Relaxed surfaces of ReMo5Al4N12 (Amm2)

Miller indices refer to the conventional cell with roughly a = 10.1 Å, b = 8.5 Å, c = 4.9 Å. A slab's termination, or an adsorbate's site, needn't be the most stable one. Unless it was free, the lattice is the bulk crystal's, which may come from another functional.

A (100) slab with Al2Mo4N12Re2 beyond the crystal's formula (Al10Mo14N36Re4), relaxed in PBEsol:
64
Lattice="4.8959 0 0 -0.0167 8.4896 0 0 0 29.8506" pbc="T T F"
Al 0.044 2.829 7.657
N 4.087 1.483 8.615
N 1.605 2.816 8.65
N 4.112 4.194 8.613
N 1.596 5.669 8.711
N 4.08 7.06 8.689
N 1.609 8.488 8.705
Mo 3.24 5.643 9.824
Re 0.784 7.096 9.849
Mo 3.264 8.487 9.824
Mo 0.812 1.374 9.919
Re 3.227 2.855 9.886
Mo 0.839 4.261 9.92
N 4.018 1.487 11.184
N 1.609 2.766 11.211
N 4.113 4.239 11.182
N 1.582 5.752 11.197
N 4.043 7.011 11.168
N 1.696 8.46 11.191
Al 2.445 1.401 12.409
Al 4.888 2.834 12.408
Al 4.873 5.669 12.4
Al 2.443 7.075 12.397
N 3.188 0.001 13.628
N 0.849 1.483 13.625
N 3.296 2.764 13.627
N 0.724 4.249 13.623
N 3.288 5.729 13.627
N 0.837 7.011 13.63
Mo 1.591 0.001 14.925
Mo 4.095 1.383 14.925
Mo 1.644 2.866 14.925
Mo 4.029 4.247 14.925
Mo 1.635 5.629 14.925
Mo 4.083 7.11 14.925
N 3.188 0.001 16.223
N 0.849 1.483 16.225
N 3.296 2.764 16.223
N 0.724 4.249 16.227
N 3.288 5.729 16.224
N 0.837 7.011 16.22
Al 2.445 1.401 17.441
Al 4.888 2.834 17.442
Al 4.873 5.669 17.45
Al 2.443 7.075 17.453
N 1.609 2.766 18.64
N 4.018 1.487 18.667
N 4.113 4.239 18.669
N 1.582 5.752 18.654
N 4.043 7.011 18.682
N 1.696 8.46 18.659
Mo 0.812 1.374 19.932
Mo 0.839 4.261 19.931
Re 3.227 2.855 19.965
Mo 3.24 5.643 20.027
Re 0.784 7.096 20.002
Mo 3.264 8.487 20.026
N 1.596 5.669 21.139
N 1.609 8.488 21.146
N 4.087 1.483 21.236
N 1.605 2.816 21.201
N 4.112 4.194 21.237
N 4.08 7.06 21.162
Al 0.044 2.829 22.193

A (100) slab with Mo2N6Re beyond the crystal's formula (Al4Mo7N18Re2), relaxed in PBEsol:
31
Lattice="4.8959 0 0 -2.4396 4.2448 0 0 0 27.3429" pbc="T T F"
N 1.64 0.02 7.467
N -0.8 1.432 7.467
N 1.607 2.777 7.475
Mo 3.286 0.001 8.584
Re 0.802 1.386 8.618
Mo -1.637 2.849 8.584
N 1.701 0.017 9.937
N -0.833 1.483 9.937
N 1.589 2.746 9.94
Al 2.458 1.416 11.146
Al 0.003 2.837 11.146
N 3.19 0.001 12.375
N 0.857 1.482 12.379
N -1.588 2.766 12.375
Mo 1.593 0.002 13.671
Mo -0.792 1.382 13.671
Mo 1.658 2.865 13.671
N 3.19 0.001 14.968
N 0.857 1.482 14.964
N -1.588 2.766 14.968
Al 2.458 1.416 16.197
Al 0.003 2.837 16.197
N 1.701 0.017 17.406
N -0.833 1.483 17.406
N 1.589 2.746 17.403
Re 0.802 1.386 18.725
Mo 3.286 0.001 18.759
Mo -1.637 2.849 18.759
N 1.64 0.02 19.876
N -0.8 1.432 19.876
N 1.607 2.777 19.868

A (100) slab with Mo4N10Re2 beyond the crystal's formula (Al8Mo14N34Re4), relaxed in PBEsol:
60
Lattice="4.8959 0 0 -0.0167 8.4896 0 0 0 27.3429" pbc="T T F"
N 1.645 0.019 7.479
N 1.669 2.77 7.472
N 4.067 4.168 7.471
N 1.591 5.698 7.477
N 4.064 7.115 7.474
Mo 0.838 1.397 8.609
Re 3.225 2.885 8.612
Mo 0.819 4.239 8.597
Mo 3.235 5.656 8.574
Re 0.781 7.112 8.623
Mo 3.256 8.481 8.602
N 4.034 1.5 9.882
N 4.142 4.235 9.945
N 1.569 5.746 9.932
N 4.036 7.013 9.939
N 1.612 2.755 9.957
N 1.685 8.48 9.952
Al 2.461 1.407 11.146
Al 0.001 2.82 11.138
Al 4.88 5.649 11.148
Al 2.442 7.068 11.155
N 0.855 1.475 12.374
N 3.306 2.754 12.375
N 0.737 4.238 12.375
N 3.293 5.719 12.375
N 0.843 7.003 12.378
N 3.179 8.486 12.373
Mo 4.105 1.375 13.671
Mo 1.651 2.857 13.671
Mo 4.038 4.237 13.671
Mo 1.643 5.619 13.671
Mo 4.091 7.104 13.671
Mo 1.581 8.485 13.671
N 0.855 1.475 14.969
N 3.306 2.754 14.968
N 0.737 4.238 14.968
N 3.293 5.719 14.968
N 0.843 7.003 14.965
N 3.179 8.486 14.969
Al 2.461 1.407 16.197
Al 0.001 2.82 16.205
Al 4.88 5.649 16.195
Al 2.442 7.068 16.188
N 1.612 2.755 17.386
N 4.142 4.235 17.397
N 1.569 5.746 17.411
N 4.036 7.013 17.404
N 1.685 8.48 17.391
N 4.034 1.5 17.461
Mo 0.838 1.397 18.734
Re 3.225 2.885 18.731
Mo 0.819 4.239 18.746
Re 0.781 7.112 18.719
Mo 3.256 8.481 18.741
Mo 3.235 5.656 18.769
N 1.645 0.019 19.864
N 1.669 2.77 19.871
N 4.067 4.168 19.871
N 1.591 5.698 19.866
N 4.064 7.115 19.869
